Relaxed crystal structures

NiTi2NbN5 (P-6m2), relaxed in r2SCAN:
{"group": "P-6m2", "cell": {"a": 3.297, "c": 10.62}, "sites": [["Ni", "1a", 0, 0, 0], ["Ti", "2h", "1/3", "2/3", 0.2004], ["Nb", "1b", 0, 0, 0.5], ["N", "1c", "1/3", "2/3", 0], ["N", "2g", 0, 0, 0.183], ["N", "2h", "1/3", "2/3", 0.389]]}

NiTi2NbN5 (Cm), relaxed in r2SCAN:
{"group": "Im", "cell": {"a": 6.805, "b": 4.058, "c": 7.058, "beta": 90.41}, "sites": [["Ni", "2a", 0.4, 0, 0.2], ["Nb", "2a", 0.5988, 0, 0.7196], ["Ti", "2a", 0.7791, 0, 0.3455], ["Ti", "2a", 0.1648, 0, 0.5714], ["N", "2a", 0.5131, 0, 0.4674], ["N", "2a", 0.1007, 0, 0.2927], ["N", "2a", 0.8875, 0, 0.6368], ["N", "2a", 0.6786, 0, 0.0804], ["N", "2a", 0.3101, 0, 0.8232]]}

NiTi2NbN5 (R3m), relaxed in r2SCAN:
{"group": "R3m", "cell": {"a": 3.053, "c": 35.537}, "sites": [["N", "3a", 0, 0, 0], ["Nb", "3a", 0, 0, 0.7036], ["N", "3a", 0, 0, 0.0661], ["Ni", "3a", 0, 0, 0.1162], ["N", "3a", 0, 0, 0.1674], ["Ti", "3a", 0, 0, 0.8576], ["N", "3a", 0, 0, 0.5638], ["Ti", "3a", 0, 0, 0.2633], ["N", "3a", 0, 0, 0.9612]]}

NiTi2NbN4 (Cm), relaxed in r2SCAN:
{"group": "Cm", "cell": {"a": 21.522, "b": 3.031, "c": 5.26, "beta": 93.69}, "sites": [["Ni", "2a", 0, 0, 0], ["Ni", "2a", 0.499, 0, 0.6375], ["Ti", "2a", 0.1258, 0, 0.4417], ["Ti", "2a", 0.244, 0, 0.1429], ["Ti", "2a", 0.6224, 0, 0.9407], ["Ti", "2a", 0.7455, 0, 0.6454], ["Nb", "2a", 0.3625, 0, 0.8415], ["Nb", "2a", 0.8635, 0, 0.342], ["N", "2a", 0.0835, 0, 0.1041], ["N", "2a", 0.1886, 0, 0.7966], ["N", "2a", 0.298, 0, 0.4899], ["N", "2a", 0.4168, 0, 0.5231], ["N", "2a", 0.5837, 0, 0.5961], ["N", "2a", 0.6888, 0, 0.2958], ["N", "2a", 0.7981, 0, 0.9921], ["N", "2a", 0.916, 0, 0.0208]]}

NiTi2NbN5 (Cmcm), relaxed in r2SCAN:
{"group": "Cmcm", "cell": {"a": 2.922, "b": 9.557, "c": 12.53}, "sites": [["Ni", "4a", 0, 0, 0], ["Ti", "8f", 0, 0.2664, 0.1041], ["Nb", "4c", 0, 0.5179, 0.25], ["N", "4c", 0, 0.171, 0.25], ["N", "8f", 0, 0.3567, 0.5534], ["N", "8f", 0, 0.0871, 0.65]]}

NiTi2NbN5 (Cm), relaxed in r2SCAN:
{"group": "Cm", "cell": {"a": 9.936, "b": 3.023, "c": 7.496, "beta": 122.19}, "sites": [["Ni", "2a", 0.6, 0, 0.4], ["Ti", "2a", 0.2282, 0, 0.8186], ["Ti", "2a", 0.4132, 0, 0.6228], ["Nb", "2a", 0.7767, 0, 0.1949], ["N", "2a", -0.0034, 0, 0.5177], ["N", "2a", 0.2026, 0, 0.3145], ["N", "2a", 0.3823, 0, 0.123], ["N", "2a", 0.6222, 0, 0.8857], ["N", "2a", 0.8107, 0, 0.7067]]}

NiTi2NbN5 (P21), relaxed in r2SCAN:
{"group": "P2_1", "cell": {"a": 2.933, "b": 12.67, "c": 5.022, "beta": 106.92}, "sites": [["Ni", "2a", 0.0143, 0, 0.4975], ["Ti", "2a", 0.2912, 0.3913, 0.0282], ["Ti", "2a", 0.4737, 0.7586, 0.469], ["Nb", "2a", 0.2146, 0.1092, 0.033], ["N", "2a", 0.088, 0.6563, 0.6787], ["N", "2a", 0.0939, 0.8525, 0.6808], ["N", "2a", 0.1666, 0.2529, 0.83], ["N", "2a", 0.3582, 0.9509, 0.2127], ["N", "2a", 0.3608, 0.5511, 0.2223]]}

NiTi2NbN5 (P-1), relaxed in r2SCAN:
{"group": "P-1", "cell": {"a": 5.213, "b": 5.298, "c": 7.792, "alpha": 104.79, "beta": 107.29, "gamma": 98.13}, "sites": [["Ni", "2i", 0.2105, 0.1073, 0.1997], ["Ti", "2i", 0.3383, 0.2213, 0.8887], ["Ti", "2i", 0.3673, 0.7132, 0.3798], ["Nb", "2i", 0.1887, 0.6401, 0.7077], ["N", "2i", 0.0062, 0.7285, 0.2431], ["N", "2i", 0.2076, 0.8889, 0.9434], ["N", "2i", 0.2123, 0.3962, 0.4449], ["N", "2i", 0.4084, 0.9559, 0.6549], ["N", "2i", 0.4469, 0.4714, 0.1603]]}

NiTi2NbN5 (Cm), relaxed in r2SCAN:
{"group": "Im", "cell": {"a": 6.823, "b": 3.777, "c": 7.888, "beta": 86.36}, "sites": [["Ni", "2a", 0.4, 0, 0.195], ["Ti", "2a", 0.6206, 0, 0.7504], ["Ti", "2a", 0.7904, 0, 0.4066], ["Nb", "2a", 0.2501, 0, 0.5765], ["N", "2a", 0.5298, 0, 0.5139], ["N", "2a", 0.1471, 0, 0.3216], ["N", "2a", 0.8888, 0, 0.6323], ["N", "2a", 0.664, 0, 0.1123], ["N", "2a", 0.3297, 0, 0.8252]]}

NiTi2NbN5 (Cm), relaxed in r2SCAN:
{"group": "Im", "cell": {"a": 6.686, "b": 4.073, "c": 7.029, "beta": 89.88}, "sites": [["Ni", "2a", 0.4, 0, 0.2], ["Ti", "2a", 0.622, 0, 0.784], ["Nb", "2a", 0.7701, 0, 0.3884], ["Ti", "2a", 0.2247, 0, 0.5714], ["N", "2a", 0.5057, 0, 0.4934], ["N", "2a", 0.1131, 0, 0.312], ["N", "2a", 0.8835, 0, 0.6549], ["N", "2a", 0.6869, 0, 0.0834], ["N", "2a", 0.3159, 0, 0.848]]}

NiTi2NbN5 (C2/m), relaxed in r2SCAN:
{"group": "C2/m", "cell": {"a": 9.66, "b": 2.919, "c": 13.152, "beta": 109.56}, "sites": [["Ni", "4i", 0.1623, 0, 0.0541], ["Ti", "4i", 0.4678, 0, 0.1432], ["Nb", "4i", 0.7872, 0, 0.2993], ["Ti", "4i", 0.6003, 0, 0.4407], ["N", "2b", 0, 0.5, 0], ["N", "4i", 0.8235, 0, 0.1036], ["N", "4i", 0.1401, 0, 0.1989], ["N", "4i", 0.4407, 0, 0.3003], ["N", "4i", 0.2267, 0, 0.4019], ["N", "2c", 0, 0, 0.5]]}

NiTi2NbN5 (C2/m), relaxed in r2SCAN:
{"group": "C2/m", "cell": {"a": 9.576, "b": 2.936, "c": 12.394, "beta": 92.86}, "sites": [["Ti", "2a", 0, 0, 0], ["Ti", "2d", 0, 0.5, 0.5], ["Ni", "4i", 0.7337, 0, 0.1074], ["Ti", "4i", 0.472, 0, 0.2079], ["Nb", "4i", 0.2333, 0, 0.3615], ["N", "4i", 0.3722, 0, 0.0528], ["N", "4i", 0.0928, 0, 0.1558], ["N", "4i", 0.833, 0, 0.2599], ["N", "4i", 0.5823, 0, 0.3537], ["N", "4i", 0.8541, 0, 0.4634]]}

NiTi2NbN5 (C2/m), relaxed in r2SCAN:
{"group": "C2/m", "cell": {"a": 9.582, "b": 2.942, "c": 24.671, "beta": 93.51}, "sites": [["Ti", "2a", 0, 0, 0], ["Ti", "2c", 0, 0, 0.5], ["Ni", "4i", 0.7336, 0, 0.0529], ["Ti", "4i", 0.4669, 0, 0.1045], ["Ni", "4i", 0.2032, 0, 0.1596], ["Ti", "4i", 0.9428, 0, 0.2094], ["Nb", "4i", 0.7073, 0, 0.287], ["Ti", "4i", 0.976, 0, 0.356], ["Nb", "4i", 0.244, 0, 0.428], ["N", "4i", 0.372, 0, 0.0263], ["N", "4i", 0.0951, 0, 0.0783], ["N", "4i", 0.8402, 0, 0.1316], ["N", "4i", 0.5624, 0, 0.1826], ["N", "4i", 0.3054, 0, 0.2356], ["N", "4i", 0.0563, 0, 0.2826], ["N", "4i", 0.3285, 0, 0.3376], ["N", "4i", 0.6204, 0, 0.3761], ["N", "4i", 0.8921, 0, 0.4281], ["N", "4i", 0.6375, 0, 0.4788]]}

NiTi2NbN5 (C2/m), relaxed in HSE06:
{"group": "C2/m", "cell": {"a": 9.589, "b": 2.923, "c": 12.349, "beta": 92.43}, "sites": [["Ti", "2a", 0, 0, 0], ["Ti", "2d", 0, 0.5, 0.5], ["Ni", "4i", 0.734, 0, 0.1075], ["Ti", "4i", 0.4724, 0, 0.2083], ["Nb", "4i", 0.2336, 0, 0.3625], ["N", "4i", 0.3745, 0, 0.0539], ["N", "4i", 0.0902, 0, 0.1559], ["N", "4i", 0.8339, 0, 0.2621], ["N", "4i", 0.5839, 0, 0.3543], ["N", "4i", 0.8542, 0, 0.4647]]}

NiTi2NbN5 (Cm), relaxed in HSE06:
{"group": "Im", "cell": {"a": 6.825, "b": 4.035, "c": 7.079, "beta": 90.33}, "sites": [["Ni", "2a", 0.4, 0, 0.2], ["Nb", "2a", 0.5984, 0, 0.7156], ["Ti", "2a", 0.782, 0, 0.3432], ["Ti", "2a", 0.1631, 0, 0.5709], ["N", "2a", 0.518, 0, 0.467], ["N", "2a", 0.1008, 0, 0.2936], ["N", "2a", 0.8868, 0, 0.6338], ["N", "2a", 0.6798, 0, 0.0824], ["N", "2a", 0.3127, 0, 0.8177]]}

Ti4Nb2N7 (P-4m2), relaxed in r2SCAN:
{"group": "P-4m2", "cell": {"a": 2.966, "c": 14.697}, "sites": [["N", "1a", 0, 0, 0], ["Nb", "2g", 0, 0.5, 0.0961], ["N", "2g", 0, 0.5, 0.8563], ["Ti", "2g", 0, 0.5, 0.7189], ["N", "2g", 0, 0.5, 0.2832], ["Ti", "2g", 0, 0.5, 0.43], ["N", "2g", 0, 0.5, 0.5741]]}
